Relaxed structures from a DFT study of these cases:
- bis(ethylcyclopentadienyl)ruthenium adsorbed on a full inhibitor layer of acetylacetone (enol) (bound by Hacac → C5H7O2* + ½ H2; 2.7 per nm²) on bare Co(0001)
- the reaction Ru(EtCp)2 → C14H17Ru* + H* (by C-H scission; Ru(EtCp)2 = bis(ethylcyclopentadienyl)ruthenium) at a full inhibitor layer of acetylacetone (enol) (bound by Hacac → C5H7O2* + ½ H2; 2.7 per nm²) on bare Co(0001)
- the reaction Ru(EtCp)2 → Ru(EtCp)* + EtCp* (Ru(EtCp)2 = bis(ethylcyclopentadienyl)ruthenium) at a full inhibitor layer of acetylacetone (enol) (bound by Hacac → C5H7O2* + ½ H2; 2.7 per nm²) on bare Co(0001)
- bis(ethylcyclopentadienyl)ruthenium adsorbed on a full inhibitor layer of acetylacetone (enol) (bound by Hacac → C5H7O2* + ½ H2; 2.7 per nm²), less one molecule per cell, on bare Co(0001)
- the reaction Ru(EtCp)2 → C14H17Ru* + H* (by C-H scission; Ru(EtCp)2 = bis(ethylcyclopentadienyl)ruthenium) at a full inhibitor layer of acetylacetone (enol) (bound by Hacac → C5H7O2* + ½ H2; 2.7 per nm²), less one molecule per cell, on bare Co(0001)

They can include metastable forms and reference structures, such as a clean host or a free molecule. Learned potentials proposed many of the starting structures, and made any amorphous part.

A slab (C15Co112H21O6, net moment 201 μB), relaxed in r2SCAN+rVV10 with the first 56 atoms held:
154
Lattice="13.0347 0 0 -6.5174 11.2884 0 0 0 25" pbc="T T F"
Co 3.724 0.537 6
Co 10.242 0.537 6
Co -0.466 1.344 6
Co 6.052 1.344 6
Co 1.862 2.15 6
Co 8.38 2.15 6
Co 4.19 2.957 6
Co 10.707 2.957 6
Co 0 3.763 6
Co 6.517 3.763 6
Co 2.328 4.569 6
Co 8.845 4.569 6
Co -1.862 5.375 6
Co 4.655 5.375 6
Co 0.465 6.182 6
Co 6.983 6.182 6
Co -3.724 6.988 6
Co 2.793 6.988 6
Co -1.397 7.794 6
Co 5.121 7.794 6
Co 0.931 8.601 6
Co 7.448 8.601 6
Co -3.259 9.407 6
Co 3.259 9.407 6
Co -0.931 10.213 6
Co 5.586 10.213 6
Co -5.121 11.02 6
Co 1.397 11.02 6
Co 5.121 0.269 8.001
Co 11.638 0.269 8.001
Co 0.931 1.075 8.001
Co 7.448 1.075 8.001
Co 3.259 1.881 8.001
Co 9.776 1.881 8.001
Co -0.931 2.688 8.001
Co 5.586 2.688 8.001
Co 1.397 3.494 8.001
Co 7.914 3.494 8.001
Co 3.724 4.3 8.001
Co 10.242 4.3 8.001
Co -0.465 5.107 8.001
Co 6.052 5.107 8.001
Co 1.862 5.913 8.001
Co 8.38 5.913 8.001
Co -2.328 6.719 8.001
Co 4.19 6.719 8.001
Co 0 7.526 8.001
Co 6.517 7.526 8.001
Co -4.19 8.332 8.001
Co 2.328 8.332 8.001
Co -1.862 9.138 8.001
Co 4.655 9.138 8.001
Co 0.466 9.945 8.001
Co 6.983 9.945 8.001
Co -3.724 10.751 8.001
Co 2.793 10.751 8.001
Co 10.269 0.538 10.046
Co -0.468 1.338 10.034
Co 8.392 2.148 10.04
Co 10.71 2.972 10.035
Co 6.515 3.745 10.046
Co 0.019 3.764 10.037
Co 8.854 4.574 10.038
Co -1.856 5.381 10.04
Co 6.993 6.207 10.042
Co -3.709 6.996 10.036
Co -1.387 7.795 10.028
Co 0.952 8.6 10.03
Co -3.249 9.424 10.042
Co -0.926 10.233 10.035
Co 1.41 11.028 10.027
Co 3.752 0.557 10.129
Co 6.05 1.358 10.067
Co 1.893 2.166 10.079
Co 4.204 2.951 10.128
Co 2.338 4.577 10.136
Co 4.648 5.388 10.071
Co 0.502 6.18 10.063
Co 2.802 6.983 10.126
Co 5.116 7.808 10.117
Co 7.44 8.606 10.076
Co 3.292 9.396 10.083
Co 5.609 10.206 10.147
Co -5.101 11.017 10.05
Co 0.886 1.086 11.915
Co -0.952 2.699 11.934
Co -0.516 5.124 11.935
Co 6.122 5.086 11.916
Co 8.419 5.905 11.948
Co -0.034 7.534 11.935
Co -4.134 8.327 11.944
Co -1.831 9.131 11.933
Co 0.492 9.928 11.927
Co 2.764 10.775 11.93
Co 7.499 1.074 11.973
Co 9.777 1.902 11.951
Co 7.956 3.502 11.956
Co 10.249 4.3 11.983
Co -2.325 6.72 11.972
Co 2.297 8.393 12.033
Co -3.713 10.732 12.032
Co 5.236 0.212 12.081
Co 11.582 0.311 12.057
Co 5.683 2.671 12.117
Co 1.308 3.475 12.055
Co 3.791 4.32 12.052
Co 4.268 6.666 12.095
Co 6.605 7.519 12.057
Co 7.093 9.976 12.087
Co 3.163 1.862 12.169
Co 1.793 5.921 12.157
Co 4.617 9.192 12.184
O 4.016 3.032 13.607
O 2.561 7.169 13.579
O 5.262 7.761 13.624
O 3.347 0.401 13.687
O 1.747 4.586 13.677
O 5.062 10.511 13.729
C 4.643 0.152 13.991
C 5.583 1.258 14.007
C 5.219 2.656 14.076
C 6.526 7.916 14.054
C 7.072 9.25 14.141
C 6.355 10.469 14.085
H -0.027 1.287 14.444
H 6.539 1.031 14.474
H -2.156 9.379 14.53
H 6.947 5.875 14.569
H -4.978 9.313 14.593
C 0.327 0.352 14.884
H 1.414 0.366 14.944
H 5.512 4.567 14.936
C 1.92 4.704 14.941
C 2.541 7.105 14.872
C -1.638 10.269 14.901
C 7.09 6.874 14.973
H -0.575 10.04 14.981
C 5.81 3.538 15.126
H 8.16 7.031 15.112
H 6.898 3.464 15.151
H 2.181 2.644 15.332
H 3.714 8.83 15.261
H 1.989 9.1 15.268
C 2.294 5.914 15.545
C 2.765 8.393 15.583
H 0.569 3.256 15.673
C 1.635 3.49 15.756
H -0.09 0.278 15.896
H 6.592 6.941 15.95
H -2.028 10.503 15.9
H 5.419 3.245 16.11
H 2.342 5.933 16.625
H 2.742 8.278 16.665
H 1.895 3.625 16.804

A slab (C29Co112H39O6Ru, net moment 200.9 μB), relaxed in r2SCAN+rVV10 with the first 56 atoms held:
187
Lattice="13.0347 0 0 -6.5174 11.2884 0 0 0 27.5" pbc="T T F"
Co 3.724 0.537 6
Co 10.242 0.537 6
Co -0.466 1.344 6
Co 6.052 1.344 6
Co 1.862 2.15 6
Co 8.38 2.15 6
Co 4.19 2.957 6
Co 10.707 2.957 6
Co 0 3.763 6
Co 6.517 3.763 6
Co 2.328 4.569 6
Co 8.845 4.569 6
Co -1.862 5.375 6
Co 4.655 5.375 6
Co 0.465 6.182 6
Co 6.983 6.182 6
Co -3.724 6.988 6
Co 2.793 6.988 6
Co -1.397 7.794 6
Co 5.121 7.794 6
Co 0.931 8.601 6
Co 7.448 8.601 6
Co -3.259 9.407 6
Co 3.259 9.407 6
Co -0.931 10.213 6
Co 5.586 10.213 6
Co -5.121 11.02 6
Co 1.397 11.02 6
Co 5.121 0.269 8.001
Co 11.638 0.269 8.001
Co 0.931 1.075 8.001
Co 7.448 1.075 8.001
Co 3.259 1.881 8.001
Co 9.776 1.881 8.001
Co -0.931 2.688 8.001
Co 5.586 2.688 8.001
Co 1.397 3.494 8.001
Co 7.914 3.494 8.001
Co 3.724 4.3 8.001
Co 10.242 4.3 8.001
Co -0.465 5.107 8.001
Co 6.052 5.107 8.001
Co 1.862 5.913 8.001
Co 8.38 5.913 8.001
Co -2.328 6.719 8.001
Co 4.19 6.719 8.001
Co 0 7.526 8.001
Co 6.517 7.526 8.001
Co -4.19 8.332 8.001
Co 2.328 8.332 8.001
Co -1.862 9.138 8.001
Co 4.655 9.138 8.001
Co 0.466 9.945 8.001
Co 6.983 9.945 8.001
Co -3.724 10.751 8.001
Co 2.793 10.751 8.001
Co 10.249 0.554 10.046
Co -0.482 1.347 10.013
Co 6.044 1.362 10.041
Co 8.394 2.144 10.039
Co 1.889 2.151 10.028
Co -0.006 3.786 10.021
Co 4.657 5.377 10.046
Co 6.987 6.2 10.045
Co -3.722 6.993 10.022
Co -3.255 9.416 10.017
Co -0.92 10.231 10.046
Co -5.117 11.009 10.049
Co 1.391 11.004 10.026
Co 3.746 0.544 10.107
Co 4.216 2.944 10.133
Co 10.679 2.993 10.091
Co 6.525 3.743 10.052
Co 2.346 4.586 10.052
Co 8.864 4.572 10.07
Co -1.86 5.365 10.09
Co 0.48 6.187 10.133
Co 2.798 6.992 10.066
Co -1.375 7.781 10.054
Co 5.121 7.81 10.091
Co 0.936 8.582 10.108
Co 7.431 8.607 10.066
Co 3.272 9.388 10.079
Co 5.596 10.206 10.111
Co 0.879 1.097 11.891
Co 7.473 1.072 11.908
Co -0.918 2.712 11.907
Co 1.352 3.511 11.898
Co 6.103 5.067 11.918
Co -4.159 8.349 11.935
Co -1.887 9.156 11.899
Co 2.782 10.772 11.912
Co 11.611 0.306 12.002
Co 9.782 1.893 12.029
Co 7.935 3.479 11.966
Co 3.72 4.3 12.022
Co 8.39 5.905 11.967
Co -2.382 6.724 11.965
Co 4.246 6.658 12.011
Co 6.591 7.503 12.034
Co 0.467 9.984 12.006
Co -3.726 10.741 12.006
Co 5.201 0.265 12.074
Co 3.112 1.872 12.118
Co -0.516 5.081 12.06
Co 1.94 5.89 12.08
Co -0.132 7.542 12.148
Co 2.37 8.318 12.071
Co 4.615 9.171 12.143
Co 7.078 9.974 12.089
Co 5.681 2.684 12.167
Co 10.225 4.278 12.314
H -3.304 5.758 13.059
O 3.272 0.42 13.646
O 3.697 3.072 13.587
O 0.073 6.138 13.634
O 5.161 7.743 13.584
O 0.668 8.782 13.578
O 5.287 10.474 13.642
C 9.812 3.053 13.861
C 4.569 0.247 13.974
C 5.428 1.425 13.969
C 1.352 5.935 14.015
C 2.266 7.054 14.022
C 6.438 7.752 14.015
C 1.896 8.449 14.028
C 4.921 2.786 14.074
C 7.132 9.015 14.099
C 6.555 10.316 14.07
H 11.711 1.866 14.177
H 0.598 1.09 14.426
H 6.383 1.278 14.465
C 10.693 2.066 14.48
H 6.546 5.684 14.517
H 3.22 6.848 14.495
H -4.914 8.959 14.546
H 7.786 3.682 14.554
H -2.129 9.493 14.61
H 2.395 10.436 14.641
C 8.635 3.036 14.722
H 0.955 3.959 14.72
C 0.59 0.12 14.936
C 6.867 6.643 14.917
C -1.67 10.428 14.948
H 2.621 4.502 14.981
C 1.582 4.816 14.979
H 7.953 6.617 15.014
C 2.52 9.407 14.992
H 4.936 4.644 15.121
H 3.583 9.208 15.116
H -0.601 10.257 15.064
H -4.908 11.191 15.241
C 5.229 3.608 15.288
H -1.021 5.849 15.516
C 10.057 1.454 15.598
H 6.267 3.563 15.597
H -0.048 0.215 15.823
C 8.761 2.04 15.757
H 6.423 6.78 15.912
H -2.102 10.693 15.922
Ru 10.282 3.568 16.006
H 1.313 5.161 15.984
H 2.019 9.31 15.965
H 4.622 3.216 16.115
H 10.482 0.679 16.218
C -1.496 5.331 16.337
H 6.97 1.04 16.367
H -3.46 6.381 16.485
C 7.768 1.646 16.813
C -2.807 5.597 16.835
H -0.002 3.764 16.936
C -0.967 4.224 17.069
H 7.277 2.541 17.203
H 7.276 4.888 17.167
H 2.243 11.181 17.628
C 9.931 4.659 17.876
C 8.382 0.86 17.966
C -1.958 3.809 18.007
H 7.668 6.371 18.03
C 7.499 5.299 18.153
H 9.216 1.406 18.411
H 7.638 0.671 18.742
H 11.173 2.995 18.711
C 8.719 4.617 18.752
H 6.622 5.172 18.788
H 8.488 3.574 18.99
H 8.966 5.092 19.71

A slab (C29Co112H39O6Ru, net moment 200.7 μB), relaxed in r2SCAN+rVV10 with the first 56 atoms held:
187
Lattice="13.0347 0 0 -6.5174 11.2884 0 0 0 27.5" pbc="T T F"
Co 3.724 0.537 6
Co 10.242 0.537 6
Co -0.466 1.344 6
Co 6.052 1.344 6
Co 1.862 2.15 6
Co 8.38 2.15 6
Co 4.19 2.957 6
Co 10.707 2.957 6
Co 0 3.763 6
Co 6.517 3.763 6
Co 2.328 4.569 6
Co 8.845 4.569 6
Co -1.862 5.375 6
Co 4.655 5.375 6
Co 0.465 6.182 6
Co 6.983 6.182 6
Co -3.724 6.988 6
Co 2.793 6.988 6
Co -1.397 7.794 6
Co 5.121 7.794 6
Co 0.931 8.601 6
Co 7.448 8.601 6
Co -3.259 9.407 6
Co 3.259 9.407 6
Co -0.931 10.213 6
Co 5.586 10.213 6
Co -5.121 11.02 6
Co 1.397 11.02 6
Co 5.121 0.269 8.001
Co 11.638 0.269 8.001
Co 0.931 1.075 8.001
Co 7.448 1.075 8.001
Co 3.259 1.881 8.001
Co 9.776 1.881 8.001
Co -0.931 2.688 8.001
Co 5.586 2.688 8.001
Co 1.397 3.494 8.001
Co 7.914 3.494 8.001
Co 3.724 4.3 8.001
Co 10.242 4.3 8.001
Co -0.465 5.107 8.001
Co 6.052 5.107 8.001
Co 1.862 5.913 8.001
Co 8.38 5.913 8.001
Co -2.328 6.719 8.001
Co 4.19 6.719 8.001
Co 0 7.526 8.001
Co 6.517 7.526 8.001
Co -4.19 8.332 8.001
Co 2.328 8.332 8.001
Co -1.862 9.138 8.001
Co 4.655 9.138 8.001
Co 0.466 9.945 8.001
Co 6.983 9.945 8.001
Co -3.724 10.751 8.001
Co 2.793 10.751 8.001
Co 10.251 0.553 10.048
Co -0.479 1.344 10.013
Co 6.044 1.358 10.039
Co 8.398 2.144 10.041
Co 1.89 2.152 10.028
Co 6.527 3.743 10.05
Co -0.006 3.785 10.02
Co 4.656 5.375 10.044
Co 6.982 6.197 10.035
Co -3.724 6.993 10.027
Co -3.258 9.413 10.03
Co -5.112 11.007 10.047
Co 1.39 11.003 10.025
Co 3.746 0.544 10.105
Co 4.216 2.945 10.133
Co 10.687 2.987 10.082
Co 2.344 4.588 10.058
Co 8.866 4.57 10.058
Co -1.858 5.373 10.079
Co 0.48 6.191 10.13
Co 2.798 6.991 10.071
Co -1.369 7.785 10.052
Co 5.121 7.812 10.09
Co 0.94 8.584 10.113
Co 7.438 8.601 10.075
Co 3.274 9.389 10.078
Co -0.926 10.226 10.061
Co 5.601 10.204 10.112
Co 0.882 1.093 11.889
Co 7.475 1.076 11.907
Co -0.913 2.702 11.907
Co 1.353 3.509 11.9
Co 6.09 5.061 11.915
Co 8.38 5.895 11.928
Co -1.887 9.154 11.935
Co 2.782 10.774 11.912
Co 11.612 0.302 12.004
Co 9.786 1.89 12.031
Co 7.941 3.487 11.969
Co 3.717 4.298 12.028
Co -2.384 6.703 11.968
Co 4.246 6.66 12.012
Co 6.588 7.5 12.026
Co -4.158 8.331 11.999
Co 0.464 9.989 12.012
Co -3.729 10.751 12.006
Co 5.197 0.267 12.073
Co 3.116 1.88 12.12
Co -0.521 5.083 12.051
Co 1.933 5.893 12.088
Co -0.111 7.543 12.149
Co 2.378 8.325 12.075
Co 4.622 9.176 12.148
Co 7.09 9.973 12.085
Co 5.686 2.688 12.155
Co 10.213 4.303 12.181
H -2.77 8.053 12.984
O 3.298 0.425 13.645
O 3.671 3.083 13.603
O 0.12 6.128 13.619
O 5.186 7.74 13.585
O 0.663 8.792 13.592
O 5.271 10.488 13.652
C 9.841 3.196 13.803
C 4.593 0.272 13.986
C 5.44 1.459 13.952
C 1.391 5.952 14.033
C 2.287 7.085 14.033
C 6.467 7.772 14.005
C 1.9 8.475 14.03
H 11.809 2.11 14.114
C 4.915 2.815 14.053
C 7.138 9.048 14.102
C 6.545 10.34 14.064
H 0.578 1.121 14.397
H 6.396 1.328 14.448
C 10.773 2.243 14.405
H 7.784 3.701 14.511
H 6.594 5.704 14.508
H 3.245 6.893 14.504
H -4.911 9.005 14.557
H 2.397 10.47 14.629
C 8.668 3.1 14.666
H -2.109 9.547 14.707
H 1.007 3.981 14.756
C 0.584 0.155 14.915
C 6.923 6.665 14.899
H 2.664 4.545 15.025
C 1.622 4.848 15.011
H 8.011 6.643 14.965
C 2.52 9.443 14.988
C -1.637 10.489 14.995
H 4.961 4.682 15.089
H 3.583 9.246 15.118
H -0.567 10.314 15.096
H -4.908 11.235 15.208
C 5.243 3.643 15.259
C 10.169 1.574 15.509
H 6.282 3.587 15.559
H -1.052 6.02 15.554
C 8.847 2.091 15.679
H -0.041 0.251 15.81
H 6.505 6.803 15.904
Ru 10.293 3.684 15.966
H 1.342 5.203 16.009
H 2.015 9.353 15.959
H -2.044 10.798 15.967
H 10.631 0.804 16.108
H 4.638 3.263 16.093
H 7.13 0.957 16.26
C -1.529 5.472 16.354
H -3.516 6.479 16.512
C 7.872 1.621 16.721
C -2.851 5.697 16.845
H -0.01 3.921 16.933
H 7.308 2.475 17.105
C -0.984 4.359 17.065
H 7.235 4.888 17.147
H 2.463 11.231 17.542
C 8.525 0.875 17.879
C 9.898 4.728 17.859
C -1.975 3.9 17.981
H 7.582 6.37 18.033
C 7.445 5.292 18.138
H 9.307 1.479 18.341
H 7.785 0.624 18.641
H 11.169 3.074 18.669
C 8.684 4.638 18.73
H 6.572 5.128 18.771
H 8.484 3.585 18.95
H 8.915 5.105 19.695
